Relaxed structures: GaSc on amorphous ZrO2

The learned potential PET-MAD made the oxide and the electrode by melting and quenching. DFT then relaxed the atoms toward forces of 0.1 eV/Å.

A periodic stack of oxide and electrode (Ga28O84Sc27Zr42), relaxed in r2SCAN:
181
Lattice="10.5 0 0 0 10.5 0 0 0 24.4205" pbc="T T T"
Zr 3.496 2.163 0.092
Zr 1.227 5.413 0.143
O 8.05 7.14 0.737
Zr 6.855 0.603 0.847
Zr 9.444 8.723 0.817
Zr 10.2 1.786 0.897
O 0.421 7.145 1.003
O 5.336 2.272 1.099
O 0.552 3.725 1.068
O 3.498 0.017 1.273
O 5.078 7.568 1.284
O 8.135 2.324 1.381
O 0.332 10.241 1.554
Zr 6.846 3.924 1.733
O 4.917 5.002 1.72
O 7.642 9.415 1.726
O 2.824 2.5 2.001
O 2.157 5.485 2.083
O 2.65 8.201 2.209
Zr 7.022 7.549 2.475
O 7.681 5.462 2.653
Zr 2.05 10.066 2.667
O 6.042 0.618 2.811
Zr 3.925 6.556 2.8
O 0.126 2.052 2.952
O 9.374 7.784 3.042
Zr 1.446 3.707 3.058
Zr 0.84 7.022 3.062
Zr 4.496 2.099 3.208
O 6.106 3.386 3.623
O 0.045 5.191 3.655
O 5.517 6.847 3.933
O 8.862 0.153 4.005
O 3.112 0.646 4.047
O 3.266 3.638 4.227
O 1.057 8.952 4.236
O 2.541 6.66 4.349
Zr 6.851 0.063 4.534
Zr 8.499 6.119 4.456
O 7.532 8.352 4.547
Zr 9.65 1.949 4.783
O 5.16 9.356 4.857
O 8.663 3.872 4.997
Zr 9.6 9.03 5.119
O 5.311 1.585 5.168
O 0.887 3.141 5.194
O 10.315 6.956 5.379
O 7.752 1.629 5.707
Zr 6.633 3.42 5.687
Zr 3.999 0.142 5.936
Sc 10.409 4.834 5.947
Zr 5.902 7.735 5.947
O 7.02 5.766 6.103
Zr 1.806 7.482 6.111
O 10.211 0.577 6.226
Zr 2.729 3.6 6.184
O 4.745 3.885 6.619
O 1.796 5.37 6.766
O 4.043 7.081 6.781
O 2.539 9.412 6.751
O 2.893 1.703 6.924
Sc 1.212 0.358 7.59
Sc 8.272 1.05 7.626
Ga 8.041 8.78 7.612
Sc 4.86 5.479 7.915
Sc 8.076 6.028 7.982
Ga 5.843 10.074 8.058
Ga 10.478 8.136 8.322
Sc 4.643 2.262 8.39
Sc 3.537 8.434 8.351
Ga 9.823 3.607 8.576
Ga 7.182 3.466 8.693
Sc 1.24 5.661 8.847
Ga 6.2 7.671 9.257
Ga 10.089 1.13 9.751
Ga 2.758 0.967 9.99
Ga 3.459 4.345 10.002
Sc 8.411 9.438 10.3
Ga 6.847 1.506 10.363
Ga 1.954 9.239 10.628
Sc 4.897 9.944 10.71
Sc 6.04 5.136 10.759
Ga 0.042 7.626 10.898
Sc 1.239 2.843 11.062
Ga 8.855 4.222 11.055
Sc 3.202 6.983 11.53
Ga 4.667 2.313 11.661
Ga 0.66 5.323 11.781
Ga 6.636 8.025 11.793
Ga 9.052 1.624 12.016
Sc 8.706 6.689 12.877
Sc 3.004 0.355 13.01
Sc 10.425 9.661 12.994
Sc 6.824 0.162 13.162
Sc 3.111 4.221 13.247
Ga 4.731 8.757 13.247
Sc 7.02 3.546 13.352
Ga 5.463 6.199 13.443
Ga 1.128 6.752 13.705
Ga 0.943 1.781 13.978
Sc 10.205 4.281 14.334
Ga 4.831 2.191 14.535
Ga 8.925 1.806 14.616
Ga 7.641 5.646 15.215
Sc 3.212 7.663 15.189
Ga 8.584 9.879 15.264
Ga 1.572 10 15.385
Ga 4.456 10.192 15.437
Sc 10.067 7.619 15.734
Sc 4.906 4.801 15.845
Ga 2.048 5.161 15.827
Sc 6.505 8.19 15.869
Sc 6.756 1.292 16.341
Sc 2.563 2.273 16.306
Sc 10.322 0.742 17.291
O 6.901 2.846 17.627
O 10.293 7.068 17.614
O 0.901 2.513 17.676
O 5.055 4.789 17.837
O 7.068 8.058 17.86
O 5.884 0.448 18.116
O 8.711 4.913 18.131
Zr 0.301 5.094 18.067
Zr 6.892 5.967 18.127
O 3.439 1.603 18.204
O 8.673 1.084 18.5
Zr 5.186 2.837 18.704
Zr 3.597 6.173 18.675
O 3.057 8.341 18.686
Zr 0.905 8.367 18.754
Zr 4.051 10.121 18.778
O 1.112 0.098 18.883
Zr 7.468 9.806 18.933
Zr 8.388 3.077 19.066
O 1.592 6.183 19.092
O 9.376 8.954 19.243
O 5.474 6.695 19.408
Zr 1.819 2.023 19.468
O 3.37 3.758 19.729
O 10.434 3.777 19.771
O 6.677 4.095 19.793
O 5.532 9.427 20.19
O 5.772 1.863 20.478
O 3.201 0.456 20.63
O 0.79 8.09 20.838
O 3.499 6.441 20.911
O 8.516 2.557 21.059
O 7.84 10.184 21.081
Zr 5.517 7.44 21.278
O 7.687 7.423 21.289
Zr 9.325 8.714 21.275
O 1.611 2.562 21.507
Zr 3.176 4.197 21.724
Zr 6.463 3.477 21.827
Zr 5.156 0.468 21.904
O 8.132 4.81 21.916
O 10.346 10.494 21.881
Zr 10.038 4.017 21.964
O 5.105 5.013 22.069
Zr 2.269 7.46 22.129
O 4.118 8.631 22.215
O 1.468 5.33 22.288
Zr 1.756 0.473 22.404
Zr 8.654 1.055 22.413
O 4.418 2.617 22.463
O 6.756 1.63 22.976
O 6.026 7.054 23.242
O 9.376 8.119 23.245
O 3.652 0.468 23.264
O 9.772 2.56 23.307
Zr 8.056 6.412 23.269
O 1.905 9.124 23.32
O 9.887 5.355 23.577
O 3.143 4.208 23.997
O 3.072 6.831 23.971
O 5.767 9.958 23.955
O 1.503 1.497 24.126
O 6.734 4.647 24.196
Zr 4.876 5.661 24.231
O 8.835 0.252 24.347
Zr 3.925 9.002 24.409

A periodic stack of oxide and electrode (Ga28O84Sc27Zr42), relaxed in r2SCAN:
181
Lattice="10.5 0 0 0 10.5 0 0 0 24.5334" pbc="T T T"
Zr 4.427 0.27 0.162
Zr 2.712 3.855 0.184
Zr 7.332 5.596 0.395
O 3.417 1.956 0.618
Zr 9.782 3.521 0.796
Zr 9.63 9.129 0.911
O 7.742 3.325 1.031
O 0.988 4.891 1.115
O 3.293 6.801 1.209
O 5.985 1.198 1.467
O 8.788 0.672 1.642
O 0.471 7.42 1.575
Zr 2.344 8.692 1.552
O 0.6 2.452 1.722
O 8.994 5.292 1.919
O 0.739 10.019 1.854
O 8.261 8.25 2.05
O 3.53 3.944 2.167
O 6.231 5.341 2.179
O 3.859 10.222 2.171
Zr 4.119 1.996 2.619
Zr 4.301 5.802 2.676
Zr 0.15 1.076 3.016
Zr 0.268 5.968 3.049
Zr 7.409 1.134 3.07
O 2.238 1.46 3.455
O 6.187 2.833 3.522
Zr 7.69 4.461 3.48
O 6.332 9.996 3.547
O 8.93 2.55 3.621
O 5.032 7.504 3.62
O 2.561 8.49 3.552
Zr 7.641 8.502 3.904
O 2.048 5.878 3.985
O 8.879 10.246 4.049
Zr 4.391 9.496 4.189
O 10.324 7.517 4.312
O 9.618 4.916 4.524
O 7.457 6.461 4.464
O 4.491 4.861 4.578
O 4.504 1.248 4.721
O 0.321 1.025 5.104
Zr 1.745 7.854 5.317
O 1.169 3.398 5.426
Zr 2.385 1.547 5.487
Zr 5.443 3.123 5.474
O 7.401 3.997 5.52
Zr 5.485 6.592 5.603
Zr 9.625 3.01 5.704
O 5.702 8.684 5.731
O 2.937 9.854 5.699
Zr 2.536 4.832 5.831
O 8.378 8.508 5.934
Zr 9.165 6.486 5.984
O 3.382 6.836 6.18
Zr 9.589 10.192 6.167
O 8.398 1.371 6.277
O 3.509 3.06 6.396
O 0.793 6.32 6.496
O 0.721 8.987 6.73
O 5.13 4.979 6.995
O 6.131 2.634 7.362
Sc 6.771 8.693 7.437
Sc 7.1 4.71 7.712
Sc 2.73 9.88 7.744
Sc 7.597 1.503 8.165
Ga 0.95 1.679 8.33
Sc 3.822 6.321 8.292
Sc 0.666 7.493 8.305
Sc 4.361 3.17 8.352
Ga 9.68 3.644 8.542
Ga 8.524 7.051 8.859
Ga 8.964 9.674 9.067
Ga 1.749 4.114 9.345
Ga 5.159 0.029 9.435
Ga 5.665 5.026 10.027
Ga 0.917 10.091 9.951
Sc 3.224 8.505 10.293
Sc 2.917 1.472 10.517
Sc 6.465 7.637 10.642
Sc 8.929 5.15 10.737
Ga 1.374 6.316 10.659
Ga 7.381 0.074 10.916
Sc 6.169 2.589 11.142
Sc 9.866 1.711 11.211
Sc 9.769 8.252 11.353
Sc 3.577 4.796 11.816
Ga 6.371 5.16 12.387
Sc 4.747 9.989 12.539
Ga 1.655 2.769 12.711
Ga 2.69 7.521 12.73
Sc 1.554 10.291 12.715
Ga 7.314 8.994 12.966
Ga 4.132 2.134 13.101
Ga 8.377 6.557 13.127
Ga 8.503 3.676 13.182
Sc 0.56 5.3 13.153
Ga 9.501 10.331 13.708
Sc 7.045 1.403 13.885
Ga 0.355 8.017 14.005
Sc 5.263 7.116 14.094
Ga 5.599 3.872 14.513
Sc 10.399 2.313 14.806
Ga 2.541 1.05 14.874
Ga 3.319 9.096 14.931
Ga 2.459 6.651 15.178
Ga 5.941 9.671 15.197
Sc 2.655 3.859 15.387
Ga 7.372 5.773 15.581
Sc 8.397 8.351 15.561
Ga 8.612 0.601 16.06
Sc 10.31 6.054 16.099
Ga 4.758 5.458 16.379
Sc 0.796 9.608 16.43
Sc 4.871 1.647 16.539
Sc 7.633 3.254 16.653
O 9.812 7.915 16.928
Ga 1.883 1.829 17.176
O 4.929 0.105 17.814
O 0.668 5.898 17.932
O 6.016 2.859 17.982
Zr 2.678 6.765 18.126
O 1.621 8.792 18.14
Zr 6.875 9.91 18.067
O 8.771 3.489 18.361
O 9.248 9.714 18.752
Zr 10.267 7.965 18.996
O 6.761 8.209 18.997
Zr 3.245 10.081 19.007
O 3.951 7.969 19.083
Zr 10.212 4.624 19.203
O 7.475 0.917 19.297
Zr 4.326 3.467 19.262
O 3.181 5.176 19.37
O 3.232 1.709 19.704
Zr 7.373 2.934 19.822
O 9.288 6.335 19.776
O 1.5 7.089 20.033
O 6.043 4.497 20.2
O 4.97 9.888 20.286
Zr 5.478 7.821 20.494
Zr 9.034 0.123 20.551
O 5.576 2.269 20.766
O 0.902 4.095 20.753
O 2.226 10.08 20.847
O 8.86 4.185 20.904
O 10.015 8.851 20.963
O 0.327 1.283 21.232
Zr 2.402 5.624 21.287
O 8.334 1.9 21.421
O 3.498 3.639 21.474
Zr 2.405 1.695 21.561
O 7.347 7.269 21.577
O 7.43 9.858 21.554
Zr 5.721 0.511 21.741
O 4.62 6.008 21.779
Zr 8.8 5.998 21.867
Zr 1.261 8.64 21.927
O 2.852 7.549 22.126
Zr 10.046 2.917 22.158
Zr 5.433 4.027 22.246
O 0.28 6.622 22.174
O 5.272 8.483 22.442
O 3.855 0.802 22.696
O 7.192 4.968 23.028
O 6.193 2.301 23.24
O 1.538 2.81 23.2
Zr 7.212 8.513 23.216
O 2.267 5.569 23.483
O 9.819 4.691 23.562
Zr 4.175 6.986 23.626
O 6.194 10.334 23.806
O 9.366 2.12 23.892
O 8.614 9.896 23.937
O 8.745 7.07 24.021
O 0.787 8.561 23.971
O 4.54 4.674 24.099
Zr 0.484 6.37 24.205
Zr 7.521 1.402 24.436
O 3.513 8.98 24.436
O 6.1 7.152 24.497

A periodic stack of oxide and electrode (Ga28O84Sc27Zr42), relaxed in r2SCAN:
181
Lattice="10.5 0 0 0 10.5 0 0 0 24.6602" pbc="T T T"
O 2.737 2.11 0.05
Zr 7.495 2.241 0.183
Zr 7.383 9.316 0.16
O 9.273 3.327 0.316
Zr 4.043 4.03 0.332
O 1.508 8.137 0.398
O 5.558 5.305 0.651
O 2.568 5.269 0.821
O 9.438 8.843 0.803
O 0.689 0.591 0.91
O 8.398 0.586 0.889
O 5.871 10.408 1.159
O 7.973 5.926 1.335
O 3.256 10.235 1.325
O 1.025 3.168 1.737
O 0.068 5.75 1.739
O 4.686 7.961 1.876
O 7.243 3.089 2.039
Zr 2.403 1.534 2.159
Zr 6.012 6.543 2.249
O 7.272 8.276 2.192
Zr 2.2 8.665 2.189
O 3.784 3.308 2.31
Zr 9.336 3.954 2.356
Zr 9.805 10.497 2.413
Zr 9.156 7.198 2.615
Zr 1.955 4.786 2.791
O 2.416 6.773 2.951
O 0.221 8.513 2.983
Zr 5.308 9.594 3.003
Zr 5.64 2.34 3.122
O 1.492 0.018 3.224
O 9.68 1.987 3.16
O 4.112 0.88 3.394
O 8.516 5.358 3.603
O 6.64 0.694 3.724
O 0.26 4.287 3.987
O 3.49 8.938 3.998
O 5.603 6.378 4.159
O 2.08 2.291 4.302
O 9.111 10.138 4.348
O 5.697 3.443 4.656
O 2.928 4.938 4.693
O 8.975 7.467 4.75
O 6.2 8.893 4.83
Zr 2.815 7.047 4.939
Zr 0.086 2.299 5.029
Zr 2.622 0.132 5.051
O 0.818 6.762 5.252
Zr 9.644 5.548 5.398
Zr 7.415 10.347 5.528
O 0.697 0.444 5.725
O 8.916 3.37 5.682
Zr 10.379 8.803 5.66
Zr 3.089 3.383 6.006
Zr 6.139 7.18 6.037
O 2.126 8.792 6.087
O 3.705 1.402 6.193
Zr 6.94 3.546 6.24
O 7.564 5.575 6.391
O 4.181 6.978 6.434
O 6.787 1.535 6.461
O 1.08 3.448 6.507
O 8.78 9.419 6.793
O 4.886 3.674 7.127
Sc 5.085 1.476 7.721
Sc 3.1 8.093 7.875
Ga 0.143 6.782 8.209
Ga 5.724 9.346 8.203
Sc 0.739 3.956 8.44
Sc 8.252 5.587 8.423
Sc 8.827 8.888 8.738
Sc 4.604 4.453 9.001
Ga 0.933 10.252 8.956
Ga 6.219 7.163 9.128
Ga 2.607 2.071 9.279
Ga 7.043 3.063 9.542
Ga 2.298 5.958 9.506
Ga 3.525 10.225 9.528
Ga 7.098 0.412 9.693
Sc 9.614 1.242 10.516
Ga 9.197 3.965 10.579
Ga 2.537 8.058 10.872
Sc 10.369 6.414 11.056
Sc 4.967 1.821 11.151
Ga 2.238 3.583 11.238
Sc 5.314 8.979 11.205
Ga 0.199 9.174 11.345
Sc 6.886 5.757 11.404
Sc 2.161 0.505 11.843
Ga 4.56 4.362 12.118
Ga 7.369 0.041 12.317
Ga 8.4 8.11 12.258
Ga 4.383 6.823 12.72
Sc 7.734 2.779 12.775
Ga 0.211 2.896 12.905
Ga 9.047 5.043 13.525
Sc 1.976 5.424 13.542
Sc 9.89 0.015 13.606
Ga 4.644 0.205 13.643
Sc 2.279 8.446 13.6
Sc 2.961 2.585 13.848
Ga 10.239 7.283 14.202
Sc 6.279 8.41 14.306
Sc 6.025 5.067 14.39
Ga 5.797 2.377 14.844
Ga 1.804 0.286 14.932
Ga 7.779 0.774 15.255
Ga 3.737 6.636 15.47
Ga 10.392 2.024 15.62
Ga 8.292 6.138 15.783
Ga 3.904 9.253 15.806
Sc 8.728 8.832 16.162
Sc 3.889 3.793 16.485
Sc 0.61 4.653 16.472
Sc 7.997 3.408 16.689
Sc 1.317 8.098 16.663
Sc 5.644 0.369 17.045
Sc 6.002 6.297 17.387
Sc 2.289 1.152 17.506
O 4.223 1.91 17.738
O 0.925 6.342 17.736
O 9.872 8.716 17.803
O 1.852 9.679 17.99
O 4.539 4.695 18.181
O 9.582 4.323 18.402
Zr 9.41 6.519 18.426
O 7.034 3.391 18.479
Zr 3.78 8.94 18.696
Zr 2.824 5.939 18.751
O 4.728 7.164 18.843
O 5.808 9.818 18.934
Zr 7.777 9.002 19.119
Zr 5.121 2.968 19.248
O 7.176 6.333 19.174
O 1.239 1.273 19.378
Zr 0.419 9.587 19.464
Zr 0.465 3.192 19.601
O 9.018 0.044 19.905
O 2.018 7.96 19.884
Zr 7.978 4.418 20.04
O 1.443 4.884 20.045
O 9.485 7.944 20.151
O 3.571 10.358 20.245
O 6.061 1.548 20.554
O 3.656 2.874 20.669
O 3.799 5.717 20.676
Zr 5.682 6.59 20.709
O 9.19 2.876 20.774
O 5.999 4.258 20.791
O 6.965 8.524 21.018
Zr 5.498 10.086 21.265
Zr 2.442 1.058 21.419
O 4.447 8.209 21.413
O 0.922 10.021 21.368
O 1.324 2.728 21.584
Zr 8.957 0.985 21.725
Zr 2.542 4.51 21.783
O 7.519 5.981 21.766
Zr 2.408 8.232 21.869
Zr 8.819 7.594 22.113
Zr 5.645 2.773 22.253
O 4.317 1.128 22.423
O 7.363 1.395 22.814
O 2.397 6.432 22.786
O 0.383 7.922 22.8
O 8.858 9.588 22.936
O 4.162 4.052 22.986
O 10.378 1.176 23.185
O 2.558 9.954 23.168
O 7.046 3.782 23.412
O 5.785 9.772 23.37
O 1.169 4.338 23.5
O 9.477 6.039 23.547
O 7.276 7.579 23.789
Zr 0.271 9.668 23.961
Zr 7.568 5.597 24.058
Zr 0.909 6.274 24.284
Zr 4.337 0.327 24.362
Zr 0.69 2.626 24.376
O 5.376 2.222 24.646

A periodic stack of oxide and electrode (Ga28O84Sc27Zr42), relaxed in r2SCAN:
181
Lattice="10.5 0 0 0 10.5 0 0 0 24.5603" pbc="T T T"
Zr 7.339 8.342 0.048
Zr 7.862 4.792 0.091
O 8.287 10.14 0.077
Zr 6.883 1.418 0.271
O 8.769 2.699 0.257
Zr 3.998 9.208 0.426
Zr 4.238 5.632 0.475
O 0.127 1.019 1.063
O 8.43 6.872 1.244
O 0.587 3.562 1.349
O 3.574 7.336 1.452
O 10.343 8.949 1.526
O 5.251 1.287 1.788
O 3.324 4.147 1.835
O 0.585 6.36 1.75
O 5.807 8.796 1.789
O 2.829 10.016 1.794
O 7.79 1.186 2.146
O 8.11 4.181 2.166
O 5.543 5.815 2.189
Zr 9.421 2.487 2.288
Zr 1.018 10.349 2.563
Zr 1.418 4.805 2.764
Zr 3.996 2.386 2.912
Zr 9.599 7.501 2.885
Zr 4.682 7.408 3.137
Zr 6.5 0.008 3.219
Zr 6.902 4.969 3.535
O 2.266 1.445 3.576
O 10.204 1.051 3.731
O 8.092 9.053 3.71
O 10.485 3.618 3.752
O 5.381 3.579 3.91
O 2.981 6.527 3.975
O 0.446 8.935 4.038
O 8.122 6.475 4.149
O 0.218 6.137 4.238
O 5.005 1.079 4.355
O 5.426 8.977 4.391
O 2.533 3.856 4.471
O 7.615 0.944 4.768
O 5.542 6.292 4.786
Zr 0.979 2.388 5.014
O 7.844 3.95 5.088
Zr 9.318 10.018 5.207
Zr 3.926 5.058 5.372
Zr 1.421 7.462 5.367
Zr 6.496 2.46 5.532
Zr 7.073 7.859 5.531
Zr 9.346 5.484 5.839
O 2.697 9.101 5.902
Zr 4.402 10.199 5.88
O 0.047 0.934 6.267
O 0.14 3.833 6.508
O 4.994 3.771 6.451
O 7.821 9.464 6.523
O 2.845 6.174 6.675
O 7.682 6.417 6.822
O 5.646 1.066 6.861
O 5.388 8.651 6.956
Sc 1.407 10.134 7.306
Ga 10.49 7.801 7.552
Sc 3.62 7.882 7.836
Sc 10.04 2.24 7.886
Sc 1.25 5.181 7.997
Sc 4.855 2.656 8.081
Sc 6.604 10.147 8.091
Ga 2.215 2.175 8.325
Sc 8.199 6.806 8.726
Ga 3.664 0.146 8.78
Ga 7.454 2.63 8.768
Ga 9.796 9.633 9.306
Ga 9.194 4.382 9.622
Ga 3.261 6.304 10.072
Ga 1.198 8.008 10.13
Ga 3.301 3.599 10.325
Ga 0.62 2.979 10.449
Ga 7.54 9.035 10.409
Ga 3.982 9.132 10.635
Sc 1.495 0.361 10.702
Sc 5.114 1.407 10.836
Sc 6.335 4.211 10.812
Sc 8.74 1.163 10.881
Sc 5.722 7.119 11.307
Ga 8.338 6.144 11.441
Sc 0.678 5.651 11.75
Sc 9.692 8.683 12.263
Ga 9.153 3.615 12.369
Ga 3.563 5.417 12.36
Sc 6.302 9.775 12.707
Ga 6.97 2.148 12.804
Sc 2.582 8.437 12.9
Sc 2.04 2.887 13.012
Ga 4.201 1.143 13.493
Ga 0.817 0.417 13.617
Sc 5.398 4.151 13.839
Ga 8.677 0.643 13.932
Sc 7.979 6.372 14.145
Ga 4.985 7.088 14.11
Ga 0.001 4.47 14.346
Ga 0.44 7.024 14.312
Sc 2.588 5.296 15.039
Ga 4.611 9.663 14.954
Ga 7.912 3.51 15.089
Ga 7.284 9.034 15.052
Ga 3.816 2.757 15.594
Sc 10.13 9.312 15.588
Ga 2.798 7.974 15.677
Sc 6.381 1.242 15.796
Sc 10.43 2.249 15.988
Sc 2.505 0.317 16.325
Ga 8.242 7.687 16.826
Sc 5.971 4.501 16.863
Sc 9.512 5.253 16.904
Sc 5.379 7.809 16.904
O 0.747 9.715 17.209
O 6.959 1.059 17.735
O 0.854 1.899 17.697
O 5.4 6.115 18.041
Zr 1.204 7.685 18.048
O 7.828 4.788 18.125
O 0.522 5.543 18.203
O 3.038 0.464 18.294
O 5.541 3.322 18.514
O 5.506 9.087 18.474
Zr 7.729 2.764 18.602
O 2.854 4.068 18.695
Zr 7.492 9.769 18.664
Zr 0.783 3.607 18.983
O 3 7.248 19.048
Zr 0.918 0.111 19.109
Zr 3.853 2.255 19.081
Zr 7.341 6.471 19.217
O 9.2 0.464 19.32
Zr 3.694 9.298 19.394
Zr 4.062 5.515 19.517
O 0.119 8.531 19.595
O 9.488 3.064 19.852
O 7.87 8.252 20.025
O 1.847 1.878 20.199
O 4.293 0.703 20.505
O 6.91 0.091 20.559
O 5.896 5.841 20.57
O 8.883 6.068 20.611
O 7.242 2.945 20.705
O 4.057 3.685 20.915
O 2.078 9.774 20.889
O 0.855 4.472 21.023
Zr 8.582 1.152 21.207
Zr 9.573 8.009 21.232
O 4.589 8.574 21.236
O 3.41 6.344 21.368
Zr 9.24 4.3 21.549
O 0.811 7.099 22.026
O 9.536 9.98 21.991
Zr 2.67 1.171 22.055
Zr 5.571 10.348 22.103
Zr 2.467 4.714 22.224
Zr 2.555 8.218 22.202
Zr 5.811 3.301 22.279
Zr 5.467 6.829 22.318
O 9.686 2.45 22.398
O 7.472 4.639 22.646
O 6.768 8.374 22.65
O 7.085 1.383 22.76
O 4.602 1.728 22.763
O 2.124 2.937 23.12
O 4.585 4.871 23.123
O 3.461 9.996 23.103
O 1.01 0.725 23.286
O 9.316 7.908 23.545
O 4.058 7.535 23.642
O 9.834 4.965 23.665
O 2.19 5.627 24.041
O 1.462 8.52 24.023
Zr 0.325 2.54 24.086
Zr 10.241 9.828 24.086
O 5.761 10.112 24.243
O 6.301 6.373 24.308
Zr 0.401 6.698 24.289
O 6.27 3.391 24.542

A periodic stack of oxide and electrode (Ga28O84Sc27Zr42), relaxed in r2SCAN:
181
Lattice="10.5 0 0 0 10.5 0 0 0 24.5805" pbc="T T T"
Zr 2.388 8.648 0.243
Zr 9.888 0.774 0.341
Zr 2.219 3.294 0.268
Zr 7.791 3.488 0.551
O 3.414 4.841 0.709
Zr 9.9 6.31 0.721
O 6.269 0.075 0.85
O 1.059 10.117 0.98
O 0.922 4.736 1.212
O 1.11 7.307 1.174
O 3.508 2.026 1.314
O 3.737 7.246 1.309
O 3.625 9.82 1.277
O 0.86 2.107 1.403
O 6.124 2.566 1.427
O 6.154 5.19 1.596
O 6.281 8.045 1.637
O 8.763 2.001 1.724
O 8.97 4.705 1.79
O 8.863 10.005 1.909
Zr 2.329 0.766 2.237
Zr 2.404 5.859 2.281
O 9.035 7.29 2.275
Zr 7.218 0.674 2.498
Zr 10.353 3.318 2.797
Zr 4.428 8.578 2.844
Zr 7.186 6.613 2.868
Zr 5.63 3.697 3.124
O 3.826 4.788 3.397
Zr 9.419 8.877 3.636
O 3.022 10.018 3.727
O 5.595 10.146 3.682
O 6.965 2.266 3.762
O 1.12 4.765 3.809
O 1.651 2.068 3.901
O 2.97 7.372 3.938
O 4.321 2.33 4.007
O 7.049 4.958 4.05
O 5.532 7.316 4.075
O 9.618 2.436 4.426
O 8.002 10.292 4.396
O 0.272 7.499 4.468
O 0.271 10.153 4.519
O 7.98 7.698 4.562
Zr 2.84 3.592 4.804
Zr 1.8 8.813 5.07
Zr 4.208 0.686 5.244
Zr 6.528 8.976 5.343
Zr 7.87 1.665 5.458
Zr 0.573 5.816 5.663
Zr 0.686 1.388 5.771
Zr 4.142 6.671 5.878
O 4.391 9.038 5.898
O 5.2 4.768 5.985
O 2.366 0.179 6.13
O 5.98 1.151 6.1
O 2.604 5.222 6.077
Zr 7.208 5.438 6.168
O 0.85 3.408 6.338
O 7.543 3.386 6.444
O 3.542 2.663 6.564
O 9.309 5.447 6.572
O 6.148 7.201 6.571
O 9.386 1.241 6.813
Sc 5.497 3.002 7.265
Ga 1.41 7.571 7.594
Sc 9.365 3.279 7.722
Sc 3.221 9.592 7.794
Sc 2.235 3.889 7.876
Sc 8.817 10.475 8.315
Sc 6.305 8.088 8.396
Sc 9.527 6.297 8.521
Ga 7.032 4.889 8.94
Ga 3.416 6.975 9.03
Ga 5.524 0.233 9.082
Ga 1.003 1.103 9.064
Ga 7.344 2.127 9.664
Ga 0.171 3.925 10.07
Ga 8.845 8.466 10.139
Ga 3.137 0.406 10.291
Sc 1.127 8.833 10.28
Sc 4.638 4.895 10.476
Ga 6.944 6.742 10.612
Ga 2.545 2.896 10.747
Ga 7.109 10.135 11.048
Ga 10.239 6.379 11.192
Sc 4.487 8.601 11.16
Sc 9.712 1.387 11.287
Sc 8.144 4.333 11.44
Ga 2.339 6.4 11.575
Sc 5.244 1.793 11.654
Ga 5.689 6.297 12.663
Ga 10.405 9.587 12.727
Sc 2.333 0.775 12.967
Sc 0.798 3.903 12.994
Sc 8.078 7.894 12.962
Ga 2.495 8.561 13.183
Ga 8.567 2.913 13.685
Ga 3.438 3.289 13.726
Sc 0.449 6.972 13.744
Sc 7.456 0.492 13.8
Sc 3.439 6.041 14.215
Ga 10.306 1.218 14.271
Sc 6.101 3.908 14.3
Sc 4.916 9.082 14.255
Ga 8.785 5.354 14.385
Ga 4.866 1.363 14.501
Ga 6.364 6.521 15.072
Ga 9.791 9.185 15.173
Ga 7.25 8.903 15.512
Ga 1.657 2.448 15.606
Ga 0.822 5.103 15.734
Ga 3.047 0.062 15.979
Sc 9.414 3.206 16.36
Sc 1.691 7.899 16.617
Sc 8.851 7.036 16.724
Sc 5.827 0.347 16.915
Sc 0.493 0.335 17.203
Sc 5.346 7.489 17.365
O 9.43 1.553 17.624
O 0.091 7.127 17.936
O 3.284 7.525 18.101
O 8.539 4.117 18.209
O 6.692 1.497 18.298
O 7.298 7.179 18.303
O 5.465 9.416 18.38
O 2.023 4.554 18.545
O 5.216 5.601 18.546
Zr 3.274 9.63 18.849
Zr 10.434 5.154 18.866
Zr 2.02 2.468 19.002
O 1.421 0.42 19.249
Zr 8.485 2.224 19.212
Zr 3.375 5.811 19.23
Zr 7.15 5.309 19.311
Zr 0.388 8.364 19.608
O 9.036 9.255 19.558
O 0.047 3.225 19.662
Zr 6.98 8.728 19.732
O 3.864 2.956 19.782
Zr 5.38 1.389 19.919
O 6.808 3.262 20.099
O 8.982 6.1 20.118
O 1.107 6.416 20.273
O 5.188 7.97 20.52
O 6.968 0.104 20.615
O 2.352 8.705 20.556
O 3.906 0.074 20.727
O 9.172 1.513 21.03
O 1.812 2.17 21.161
O 3.294 5.308 21.178
O 6.676 5.629 21.258
Zr 1.77 0.092 21.578
O 0.147 9.283 21.575
O 7.779 8.272 21.748
Zr 8.824 10.118 21.721
Zr 3.481 3.314 21.826
O 5.224 2.187 21.889
O 8.79 4.106 21.897
Zr 10.338 2.84 22.146
Zr 6.694 3.707 22.145
Zr 4.325 8.713 22.107
Zr 1.64 6.113 22.194
Zr 8.362 6.329 22.3
O 1.621 4.115 22.89
O 0.374 0.951 23.015
O 4.875 4.412 23.12
O 10.347 6.206 23.147
O 2.723 9.784 23.137
O 5.493 10.079 23.15
O 2.907 7.273 23.195
O 3.273 2.1 23.483
O 5.534 7.549 23.515
O 6.948 2.288 23.649
O 8.503 10.208 23.737
O 7.31 5.047 23.779
O 9.561 2.799 24.076
Zr 5.184 1.372 24.157
O 8.374 7.364 24.243
Zr 6.917 8.877 24.377
Zr 5.098 5.837 24.53
